Relaxed structures: amorphous Fe45B26Co18Nb11

A learned potential made each cell by melting and quenching, and DFT then relaxed it at 0 K.

A cell of the glass, with its volume free (B25Co18Fe44Nb11), relaxed in r2SCAN:
98
Lattice="10.1584 0 0 0 10.1584 0 0 0 10.1584" pbc="T T T"
B 1.304 9.452 0.207
Fe 8.123 6.067 0.311
Fe 0.277 7.55 0.421
B 8.059 1.657 0.53
Fe 2.945 8.174 0.638
Nb 6.835 9.647 0.619
B 5.998 5.638 0.685
Fe 4.838 3.871 0.892
Fe 9.529 10.148 0.894
Nb 2.003 3.743 1.002
Co 5.871 1.731 1.089
Co 4.009 0.157 1.204
Fe 7.47 3.691 1.291
Fe 9.922 2.405 1.392
Fe 1.866 0.945 1.466
Co 9.992 5.128 1.529
B 4.883 8.454 1.53
Fe 4.241 6.404 1.613
B 3.841 2.208 1.816
Fe 6.656 7.297 1.797
Fe 8.947 7.69 2.2
Fe 0.978 8.906 2.24
B 8.166 5.59 2.397
Fe 7.926 1.186 2.569
Nb 1.848 6.484 2.591
Fe 6.014 5.099 2.696
Fe 5.742 2.707 3.147
B 9.338 9.758 3.072
Fe 5.367 10.112 3.108
B 9.993 1.227 3.233
Fe 3.519 3.943 3.218
B 1.122 4.378 3.229
Co 3.265 8.755 3.152
Co 1.442 2.45 3.366
Nb 8.86 3.476 3.445
Fe 3.431 1.236 3.61
B 4.064 5.929 3.675
Fe 5.266 7.623 3.747
Fe 7.379 9.055 3.665
Fe 9.803 5.828 3.946
B 6.709 1.007 4.111
Fe 7.412 6.511 4.072
Fe 1.369 10.126 4.175
Fe 9.56 8.179 4.481
B 0.516 1.717 4.945
Fe 5.431 4.829 4.902
Co 2.422 5.229 4.86
Co 1.694 7.774 5.086
Co 7.194 2.573 5.165
Nb 8.753 0.581 5.292
Co 4.867 2.222 5.299
Fe 0.493 3.752 5.325
Fe 3.922 6.942 5.636
Co 6.109 0.201 5.748
B 8.565 6.591 5.727
Co 8.513 4.445 5.775
Nb 3.712 9.567 5.833
B 6.964 5.69 5.982
Nb 2.45 2.158 6.208
Fe 0.39 6.11 6.19
Nb 6.607 7.971 6.31
Fe 1.04 10.095 6.498
B 0.172 1.971 6.64
B 1.957 4.443 6.642
Fe 4.03 4.249 6.702
Fe 9.389 8.348 6.801
B 6.737 1.587 6.96
Fe 6.371 3.711 7.043
B 1.724 8.283 7.33
Co 5.429 5.989 7.37
Co 8.521 2.539 7.469
Co 2.498 6.17 7.479
B 9.565 0.743 7.577
Fe 4.673 1.745 7.635
Co 7.785 10.087 7.704
Fe 0.393 4.17 7.864
Nb 8.243 5.752 7.925
Fe 4.011 7.829 8.087
Fe 5.613 9.623 8.078
Co 0.309 6.841 8.372
Co 2.717 3.792 8.543
B 4.821 3.56 8.669
Fe 0.086 9.363 8.747
Nb 2.857 10.08 8.693
Nb 0.867 1.804 9.034
Fe 6.65 1.994 9.081
B 1.817 8.002 9.079
B 8.721 0.933 9.209
Fe 8.221 8.215 9.196
Fe 6.552 4.522 9.296
Fe 4.192 5.527 9.399
Fe 6.015 7.24 9.469
B 5.004 0.603 9.63
Fe 8.98 3.536 9.642
B 10.113 5.327 9.66
Fe 3.676 2.162 9.87
B 4.693 9.007 9.869
Co 1.956 5.994 10.013

A cell of the glass, with its volume free (B27Co18Fe46Nb11), relaxed in r2SCAN:
102
Lattice="10.2695 0 0 0 10.2695 0 0 0 10.2695" pbc="T T T"
Nb 9.544 9.644 0.147
Fe 7.066 3.031 0.211
B 1.648 10.224 0.187
Fe 7.02 7.934 0.49
Nb 9.072 6.353 0.621
Co 9.431 3.757 0.722
Fe 4.977 9.082 0.669
Fe 1.532 5.942 0.757
Co 4.769 6.6 0.795
Fe 3.072 1.903 0.965
Co 8.843 1.644 1.306
B 5.767 4.609 1.314
B 4.715 0.679 1.435
Fe 0.919 8.386 1.368
Co 1.303 3.607 1.539
B 6.649 6.062 1.526
Fe 3.571 4.629 1.553
Fe 3.001 9.818 1.841
B 8.687 8.341 1.871
Fe 0.874 1.155 2.036
Fe 5.149 2.687 2.015
Nb 7.046 0.05 2.206
Fe 2.997 7.405 2.467
B 9.787 2.867 2.735
B 2.894 3.001 2.696
Fe 9.982 4.944 2.818
Nb 7.438 4.083 2.879
Co 7.881 6.671 2.895
Fe 5.599 8.163 2.853
Co 9.534 9.926 2.872
Fe 5.162 5.752 3.119
Fe 4.853 0.53 3.459
Fe 2.337 5.309 3.462
Nb 0.036 7.274 3.466
B 8.009 8.572 3.465
B 6.327 2.146 3.646
Fe 1.39 9.308 3.696
Fe 8.357 1.669 3.795
Fe 2.655 1.045 3.885
Fe 1.33 3.195 3.993
Fe 3.636 8.813 4.406
Nb 4.276 3.228 4.603
B 0.608 5.241 4.699
Fe 0.318 1.157 4.759
B 6.202 5.06 4.81
Co 6.487 7.135 4.839
Fe 9.456 3.522 4.873
B 8.469 7.719 4.901
Fe 8.491 9.774 5.056
Fe 8.615 5.718 5.23
Fe 6.242 1.152 5.391
Fe 1.862 7.087 5.355
Fe 7.091 3.331 5.5
Co 5.609 9.162 5.545
B 2.182 2.14 5.622
Nb 4.2 6.164 5.595
Fe 2.202 4.478 5.889
Co 1.842 9.591 5.948
Fe 3.915 0.662 6.029
B 5.46 4.263 6.254
Co 10.008 8.107 6.34
Co 8.642 1.541 6.362
B 10.188 10.173 6.421
B 7.177 10.114 6.6
B 5.149 2.581 6.722
Fe 0.331 5.691 6.749
Fe 0.536 2.872 6.792
Fe 7.669 8.063 6.79
Fe 6.638 5.741 6.905
B 5.621 7.561 6.86
B 1.594 1.055 7.092
Fe 3.561 8.406 7.114
Fe 8.7 3.96 7.218
B 1.528 7.9 7.345
Co 3.009 2.517 7.393
B 10.125 1.136 7.738
Fe 6.608 1.466 7.816
Fe 4.09 4.521 7.764
B 1.777 4.077 7.861
Fe 8.72 9.909 7.891
Co 6.548 3.746 8.147
Fe 2.338 6.109 8.061
Fe 8.581 6.228 8.141
Co 1.01 9.695 8.267
Nb 5.759 9.337 8.382
B 4.769 2.482 8.462
Fe 4.736 6.725 8.532
B 6.738 7.247 8.487
Nb 3.344 0.498 8.881
Co 8.763 2.219 8.917
Fe 0.235 7.391 8.976
B 8.092 8.267 8.987
Fe 0.16 4.693 9.06
B 8.331 4.42 9.334
Nb 0.992 1.985 9.492
Co 2.497 3.976 9.675
Fe 6.62 5.585 9.731
B 3.437 5.739 9.842
Nb 2.734 8.124 9.799
Fe 7.348 0.375 9.902
Co 4.833 3.897 9.951
Co 5.357 1.431 10.054

A cell of the glass, with its volume free (B25Co18Fe44Nb11), relaxed in r2SCAN:
98
Lattice="10.1438 0 0 0 10.1438 0 0 0 10.1438" pbc="T T T"
Nb 4.327 2.041 0.142
Co 2.345 4.254 0.111
Fe 9.887 4.923 0.131
Nb 2.732 7.762 0.058
B 5.925 8.716 0.085
Co 6.831 3.274 0.486
Fe 0.513 9.982 0.457
Nb 9.065 2.154 0.837
B 8.442 10.04 0.879
Fe 5.299 6.965 1.106
Fe 1.755 2.113 1.191
B 5.134 10.1 1.334
B 3.512 5.478 1.445
Co 7.215 5.632 1.378
B 9.211 8.551 1.363
Co 1.527 6.076 1.491
Co 3.038 9.928 1.52
B 3.525 3.693 1.62
B 8.801 4.373 1.754
Fe 9.33 6.539 1.841
Fe 7.137 8.691 1.838
Fe 1.017 8.331 2.143
Co 0.573 4.022 2.235
B 1.252 0.431 2.267
B 7.473 3.565 2.376
Nb 6.819 1.219 2.456
Co 9.422 0.113 2.639
Nb 5.318 4.613 2.743
Fe 3.402 7.176 2.716
Nb 3.923 1.876 3.063
Co 4.936 9.608 3.333
Fe 9.061 2.599 3.464
Co 2.711 4.435 3.468
Fe 6.157 7.212 3.455
Fe 1.213 1.899 3.703
Fe 9.127 8.092 3.768
Nb 8.582 5.108 3.97
Nb 2.214 9.522 4.042
Co 6.634 3.084 4.121
B 0.635 3.972 4.219
Nb 1.188 6.442 4.188
B 4.327 8.053 4.32
Fe 7.239 9.497 4.354
B 7.764 1.558 4.846
Fe 4.308 5.95 4.765
Fe 9.382 0.301 4.909
B 7.468 7.416 5.072
Fe 5.743 1.047 5.201
Fe 4.656 3.506 5.424
Fe 6.636 5.465 5.385
Fe 2.178 3.212 5.485
Co 3.491 1.213 5.589
Co 2.881 7.673 5.606
B 4.229 9.398 5.6
Fe 0.574 8.644 5.948
Nb 9.652 2.736 6.024
Co 0.349 4.937 6.001
Fe 9.271 6.797 5.972
Fe 5.534 7.77 5.981
Co 1.208 0.881 6.164
Fe 7.076 3.316 6.316
Co 2.774 5.214 6.279
Fe 8.268 8.889 6.431
B 2.55 9.58 6.402
B 8.437 4.872 6.646
B 9.674 0.217 6.987
B 4.03 6.658 6.96
Fe 7.739 1.141 7.057
B 1.758 2.392 7.327
Fe 5.312 5.089 7.322
Fe 7.327 6.829 7.363
Fe 1.42 6.941 7.479
Fe 5.103 1.352 7.558
Fe 3.618 8.504 7.728
Nb 6.214 9.327 7.83
Fe 3.617 3.347 7.877
B 9.515 7.947 7.864
Fe 2.888 0.825 7.98
Co 1.198 4.19 8.09
Fe 9.462 5.872 8.204
Fe 1.122 9.335 8.252
Fe 0.241 1.534 8.499
Fe 6.215 3.079 8.459
Co 8.805 3.488 8.467
Co 3.231 5.783 8.601
Fe 5.292 7.127 8.831
Fe 8.818 9.839 8.904
B 7.882 1.817 9.002
B 2.136 2.431 9.164
Fe 7.182 5.252 9.153
B 1.323 5.912 9.379
Fe 4.304 9.714 9.569
B 0.605 3.162 9.795
Fe 0.123 7.591 9.83
Fe 7.791 7.742 9.765
B 2.334 0.561 9.882
Fe 6.718 0.52 10.029
Fe 4.847 4.732 10.008

A cell of the glass, with its volume free (B27Co18Fe46Nb11), relaxed in r2SCAN:
102
Lattice="10.257 0 0 0 10.257 0 0 0 10.257" pbc="T T T"
Fe 8.225 5.468 0.35
Co 5.84 1.437 0.676
Fe 9.345 2.81 0.771
Co 10.226 7.157 0.752
Fe 3.652 2.052 0.872
Fe 2.027 8.611 0.982
Fe 0.257 4.832 1.113
B 3.732 7.36 1.286
Co 1.29 2.211 1.436
B 7.44 2.342 1.439
Co 5.783 3.657 1.416
B 6.928 8.575 1.372
Fe 4.187 5.271 1.467
Nb 4.754 9.438 1.468
B 8.698 8.937 1.72
Fe 10.12 0.423 1.83
B 6.43 5.477 1.941
Fe 8.069 6.919 2.131
Fe 7.432 0.379 2.169
Fe 8.11 4.166 2.305
Fe 1.841 6.437 2.268
Fe 2.578 0.44 2.393
B 0.04 3.412 2.712
Nb 2.362 3.981 2.818
Fe 5.417 7.104 2.767
Fe 0.184 8.273 2.777
Fe 6.308 2.236 3.309
B 3.625 5.95 3.303
Fe 3.986 2.134 3.42
Fe 10.036 5.489 3.512
Fe 7.121 8.681 3.549
Co 5.133 4.536 3.65
B 1.078 9.905 3.561
Nb 2.983 8.266 3.668
Co 0.812 1.591 3.825
Co 7.241 5.685 3.941
Co 9.181 10.09 3.901
Fe 5.008 0.074 3.984
Nb 8.702 2.533 4.164
B 7.23 0.396 4.277
B 0.878 7.215 4.416
Fe 9.013 7.511 4.524
B 5.243 8.327 4.463
B 2.391 2.362 4.706
B 6.877 3.731 4.822
Fe 2.168 5.742 4.81
Co 2.625 0.181 4.941
Co 0.727 3.749 4.883
B 5.239 3.111 5.112
Fe 4.48 6.418 5.127
B 6.207 9.472 5.517
Fe 3.383 3.903 5.63
Fe 6.707 7.276 5.642
Fe 6.496 1.547 5.716
Fe 8.607 5.198 5.694
Nb 0.547 9.272 5.743
Co 4.039 1.596 5.974
Co 5.955 4.957 6.15
Fe 8.147 9.516 6.103
Fe 9.307 1.321 6.164
Fe 2.39 7.632 6.331
Fe 0.234 6.574 6.365
Fe 4.552 8.442 6.394
B 9.789 3.39 6.49
B 8.529 7.36 6.475
Nb 1.52 1.994 6.79
Fe 7.736 3.308 6.829
Fe 1.338 4.64 7.233
Fe 5.302 3.042 7.415
Fe 2.676 9.979 7.447
Fe 5.203 0.2 7.519
Fe 3.748 5.623 7.548
B 5.576 6.641 7.519
B 3.145 3.546 7.717
B 9.3 4.502 7.772
Fe 6.701 8.394 7.764
Fe 7.422 1.117 7.937
Fe 7.746 6.019 7.95
B 1.813 6.518 7.895
Co 9.341 8.165 7.995
Fe 10.082 0.21 8.121
B 5.806 5.011 8.24
Co 9.629 2.531 8.425
Co 3.492 1.758 8.526
Fe 1.273 8.309 8.678
B 8.232 9.601 8.725
Fe 10.23 5.999 8.936
B 5.509 1.677 9.032
Nb 3.943 8.316 9.021
Nb 7.179 3.381 9.43
B 9.498 4.214 9.53
Nb 1.599 3.259 9.584
Fe 4.414 3.94 9.554
B 4.442 0.353 9.683
Co 6.377 9.611 9.752
Co 2.133 0.344 9.969
B 0.195 1.296 10.04
Nb 2.436 5.979 10.005
Fe 8.137 7.883 9.97
Nb 5.787 6.555 10.09
Fe 8.302 0.86 10.191
Co 10.03 9.382 10.198
